Relaxed surfaces of Sr4Bi2Te (I-42d)

Miller indices refer to the conventional cell with roughly a = 10.1 Å, c = 10.0 Å. A slab's termination, or an adsorbate's site, needn't be the most stable one. Unless it was free, the lattice is the bulk crystal's, which may come from another functional.

A (100) slab (12 Bi, 24 Sr and 6 Te atoms), relaxed in r2SCAN+rVV10 with the first 19 atoms held:
42
Lattice="10.0572 0 0 0 10.0458 0 0 0 30.4858" pbc="T T F"
Te 0 2.511 11.993
Te 5.029 5.023 11.993
Sr 3.244 1.939 12.729
Sr 1.785 5.595 12.729
Bi 2.514 8.79 13.308
Sr 5.764 8.106 13.778
Sr 9.321 9.474 13.778
Bi 6.344 1.256 14.507
Bi 8.742 6.279 14.507
Sr 9.321 3.083 15.236
Sr 5.764 4.451 15.236
Bi 2.514 3.767 15.706
Sr 3.244 0.572 16.286
Sr 1.785 6.962 16.286
Te 0 0 17.021
Te 5.029 7.534 17.021
Sr 6.814 0.572 17.757
Sr 8.272 6.962 17.757
Bi 7.543 3.767 18.337
Sr 8.789 6.922 7.898
Bi 7.641 3.949 8.295
Sr 4.482 4.328 8.82
Sr 0.704 3.228 8.883
Bi 1.714 6.361 9.23
Bi 3.502 1.284 9.376
Sr 4.403 8.227 10.194
Sr 0.893 9.454 10.379
Bi 7.709 8.657 10.598
Sr 6.826 1.765 10.866
Sr 8.181 5.454 11.345
Sr 0.666 3.089 18.747
Sr 4.365 4.455 18.747
Bi 3.556 1.267 19.755
Bi 1.475 6.274 19.755
Sr 4.448 7.992 20.369
Sr 0.581 9.594 20.365
Bi 7.544 8.79 20.58
Sr 6.614 1.942 21.284
Sr 8.476 5.594 21.286
Te 9.716 2.506 22.011
Sr 2.515 3.769 22.014
Te 5.371 5.028 22.009

A (100) slab (12 Bi, 24 Sr and 6 Te atoms), relaxed in r2SCAN+rVV10 with the first 17 atoms held:
42
Lattice="10.0572 0 0 0 10.0458 0 0 0 30.0165" pbc="T T F"
Bi 7.543 3.767 12.259
Sr 0.736 3.083 12.729
Sr 4.293 4.451 12.729
Bi 3.713 1.256 13.458
Bi 1.316 6.279 13.458
Sr 4.293 8.106 14.187
Sr 0.736 9.474 14.187
Bi 7.543 8.79 14.657
Sr 6.814 1.939 15.236
Sr 8.272 5.595 15.236
Te 0 2.511 15.972
Te 5.029 5.023 15.972
Sr 3.244 1.939 16.708
Sr 1.785 5.595 16.708
Bi 2.514 8.79 17.288
Sr 5.764 8.106 17.757
Sr 9.321 9.474 17.757
Sr 5.725 8.179 7.882
Sr 9.36 9.401 7.882
Bi 6.63 1.189 8.292
Bi 8.456 6.345 8.292
Sr 9.34 3.256 9.196
Sr 5.745 4.278 9.196
Bi 2.514 3.767 9.634
Sr 3.316 0.709 10.218
Sr 1.712 6.825 10.218
Te 4.891 7.607 10.904
Te 0.138 9.973 10.904
Sr 6.873 0.56 11.684
Sr 8.213 6.974 11.684
Bi 6.374 1.27 18.426
Bi 8.712 6.264 18.426
Sr 9.381 3.144 19.407
Sr 5.705 4.39 19.407
Bi 2.514 3.767 19.527
Sr 3.139 0.615 20.242
Sr 1.89 6.919 20.242
Te 4.981 8.011 21.122
Te 0.048 9.569 21.122
Sr 7.089 0.672 21.575
Sr 7.997 6.862 21.575
Bi 7.543 3.767 22.205

A (112) slab (12 Bi, 24 Sr and 6 Te atoms), relaxed in r2SCAN+rVV10 with the first 18 atoms held:
42
Lattice="8.7065 0 0 0 14.223 0 0 0 27.3742" pbc="T T F"
Sr 7.52 5.329 11.469
Sr 3.167 12.45 11.469
Sr 0.324 0.742 11.803
Sr 4.677 2.814 11.803
Sr 1.955 8.885 12.325
Sr 6.309 8.894 12.325
Bi 4.308 6.264 12.901
Bi 8.661 11.515 12.901
Bi 2.923 0.848 13.879
Bi 7.277 2.708 13.879
Sr 1.765 4.298 13.859
Sr 6.119 13.481 13.859
Te 8.693 7.112 14.415
Te 4.34 10.667 14.415
Sr 6.065 5.338 15.571
Sr 1.712 12.441 15.571
Sr 3.222 7.853 15.905
Sr 7.575 9.925 15.905
Sr 6.327 7.433 7.955
Sr 1.974 10.346 7.955
Sr 3.426 1.633 8.445
Sr 7.779 1.922 8.445
Bi 5.526 4.298 8.543
Bi 1.173 13.48 8.543
Bi 0.172 8.137 9.637
Bi 4.525 9.641 9.637
Sr 3.077 6.24 9.802
Sr 7.43 11.539 9.802
Te 5.734 0.085 10.256
Te 1.38 3.471 10.256
Sr 4.831 1.72 16.77
Sr 0.478 1.836 16.77
Bi 2.731 4.521 16.981
Bi 7.084 13.258 16.981
Sr 0.148 6.546 18.016
Bi 5.869 8.092 17.964
Bi 1.516 9.686 17.964
Sr 4.501 11.233 18.016
Te 7.079 3.715 18.419
Te 2.725 14.064 18.419
Sr 4.652 5.504 19.314
Sr 0.299 12.274 19.314

A (211) slab (12 Bi, 24 Sr and 6 Te atoms), relaxed in r2SCAN+rVV10 with the first 16 atoms held:
42
Lattice="8.7065 0 0 -0.0131 14.215 0 0 0 27.6707" pbc="T T F"
Sr 1.778 5.227 11.761
Sr 6.078 7.229 11.805
Sr 3.411 13.302 12.403
Sr 7.764 13.297 12.395
Te 1.455 1.784 12.893
Bi 5.834 10.627 12.869
Sr 7.534 3.672 13.85
Sr 3.235 8.777 13.816
Bi 4.321 5.38 13.943
Te 0 7.116 13.919
Bi 5.777 0.897 14.384
Bi 1.481 11.558 14.48
Sr 3.234 2.711 15.607
Sr 7.588 9.814 15.61
Sr 0.283 0.125 15.91
Sr 4.676 12.337 15.866
Sr 3.451 0.464 8.014
Sr 4.893 5.965 8.533
Sr 0.559 6.285 8.472
Bi 2.656 3.568 8.615
Te 6.975 8.574 8.707
Sr 0.127 1.67 9.742
Sr 4.625 10.715 9.724
Bi 1.517 12.697 9.683
Te 5.858 14.12 9.903
Bi 2.873 7.943 10.297
Bi 7.276 4.473 10.444
Sr 0.306 9.907 11.062
Sr 4.657 2.676 11.393
Sr 6.228 6.312 16.426
Sr 2.031 6.285 16.796
Te 4.201 9.041 17.016
Bi 0.001 3.472 17.143
Sr 6.011 1.431 17.882
Sr 1.529 10.99 17.937
Te 2.965 14.105 17.989
Bi 7.274 12.549 18.137
Bi 8.54 8.035 18.579
Bi 4.442 4.428 18.69
Sr 2.063 2.467 19.426
Sr 6.116 9.906 19.401
Sr 7.442 5.212 19.686

A (001) slab (24 Bi, 48 Sr and 12 Te atoms), relaxed in r2SCAN+rVV10 with the first 38 atoms held:
84
Lattice="10.0572 0 0 0 20.1144 0 0 0 30.4687" pbc="T T F"
Sr 0.736 1.785 12.151
Sr 9.321 8.272 12.151
Sr 0.736 11.842 12.151
Sr 9.321 18.329 12.151
Te 0 5.029 12.723
Te 0 15.086 12.723
Sr 6.814 4.293 13.295
Sr 3.244 5.764 13.295
Sr 6.814 14.35 13.295
Sr 3.244 15.822 13.295
Bi 3.713 2.514 13.979
Bi 6.344 7.543 13.979
Bi 3.713 12.571 13.979
Bi 6.344 17.6 13.979
Sr 6.814 0.736 14.662
Sr 3.244 9.321 14.662
Sr 6.814 10.793 14.662
Sr 3.244 19.379 14.662
Te 0 0 15.234
Te 0 10.057 15.234
Sr 0.736 3.244 15.806
Sr 9.321 6.814 15.806
Sr 0.736 13.301 15.806
Sr 9.321 16.871 15.806
Bi 7.543 3.713 16.49
Bi 2.514 6.344 16.49
Bi 7.543 13.77 16.49
Bi 2.514 16.401 16.49
Sr 4.293 3.244 17.174
Sr 5.764 6.814 17.174
Sr 4.293 13.301 17.174
Sr 5.764 16.871 17.174
Te 5.029 0 17.746
Te 5.029 10.057 17.746
Sr 8.272 0.736 18.318
Sr 1.785 9.321 18.318
Sr 8.272 10.793 18.318
Sr 1.785 19.379 18.318
Te 5.03 0.001 7.933
Sr 8.15 0.477 8.39
Sr 8.374 10.71 8.447
Sr 1.907 19.635 8.385
Sr 1.682 9.407 8.453
Bi 0.894 2.591 8.809
Bi 8.964 7.536 8.811
Bi 1.092 12.576 8.811
Bi 9.167 17.527 8.806
Sr 8.2 4.306 9.701
Sr 1.756 5.577 9.729
Sr 8.304 14.542 9.738
Sr 1.854 15.808 9.711
Te 4.991 5.045 10.373
Te 5.067 15.07 10.361
Sr 4.307 1.833 10.582
Sr 5.745 18.278 10.594
Sr 5.837 8.118 10.783
Sr 4.224 12 10.789
Bi 2.626 8.777 11.414
Bi 7.432 11.324 11.41
Bi 7.512 1.333 11.523
Bi 2.542 18.799 11.519
Bi 8.779 7.407 19.048
Bi 1.312 12.56 18.953
Bi 8.741 17.597 18.965
Bi 1.281 2.668 19.064
Sr 8.138 4.194 19.695
Sr 1.929 5.866 19.704
Sr 8.199 14.389 19.874
Sr 1.855 15.784 19.859
Te 5.033 5.037 20.107
Te 5.026 15.077 20.081
Sr 4.427 1.784 20.726
Sr 5.628 8.27 20.736
Sr 4.344 11.88 20.769
Sr 5.711 18.298 20.756
Bi 7.434 11.032 21.633
Bi 2.62 19.136 21.634
Bi 7.534 1.044 21.662
Bi 2.523 9.015 21.661
Sr 0.619 1.61 22.008
Sr 9.437 8.445 21.999
Sr 0.489 12.016 22.077
Sr 9.567 18.149 22.082
Te 0.01 15.079 22.543
